Relaxed crystal structures

Pb2Pa2O7 (Cmmm), relaxed in HSE06:
{"group": "Cmmm", "cell": {"a": 7.206, "b": 8.231, "c": 5.697}, "sites": [["Pb", "4g", 0.2501, 0, 0], ["Pa", "4j", 0, 0.2322, 0.5], ["O", "2c", 0.5, 0, 0.5], ["O", "4k", 0, 0, 0.2659], ["O", "8m", 0.25, 0.25, 0.2754]]}

Dy2Ge2O7 (C2/m), relaxed in HSE06:
{"group": "C2/m", "cell": {"a": 6.978, "b": 9.158, "c": 4.965, "beta": 102.28}, "sites": [["Dy", "4g", 0, 0.3069, 0], ["Ge", "4i", 0.2282, 0, 0.4086], ["O", "2c", 0, 0, 0.5], ["O", "4i", 0.3978, 0, 0.7224], ["O", "8j", 0.239, 0.1572, 0.2122]]}

Er2Si2O7 (C2/m), relaxed in HSE06:
{"group": "C2/m", "cell": {"a": 6.8, "b": 8.915, "c": 4.729, "beta": 101.98}, "sites": [["Er", "4g", 0, 0.3077, 0], ["Si", "4i", 0.2191, 0, 0.411], ["O", "2c", 0, 0, 0.5], ["O", "4i", 0.3826, 0, 0.7142], ["O", "8j", 0.2355, 0.15, 0.2198]]}

Sm2Ge2O7 (C2/m), relaxed in HSE06:
{"group": "C2/m", "cell": {"a": 7.151, "b": 9.346, "c": 4.988, "beta": 101.89}, "sites": [["Sm", "4g", 0, 0.3051, 0], ["Ge", "4i", 0.2254, 0, 0.4115], ["O", "2c", 0, 0, 0.5], ["O", "4i", 0.3918, 0, 0.7203], ["O", "8j", 0.2392, 0.1539, 0.2168]]}

Lu2Ge2O7 (C2/m), relaxed in HSE06:
{"group": "C2/m", "cell": {"a": 6.862, "b": 9.04, "c": 4.961, "beta": 102.46}, "sites": [["Lu", "4g", 0, 0.308, 0], ["Ge", "4i", 0.2303, 0, 0.4071], ["O", "2c", 0, 0, 0.5], ["O", "4i", 0.4016, 0, 0.7235], ["O", "8j", 0.2387, 0.1594, 0.2099]]}
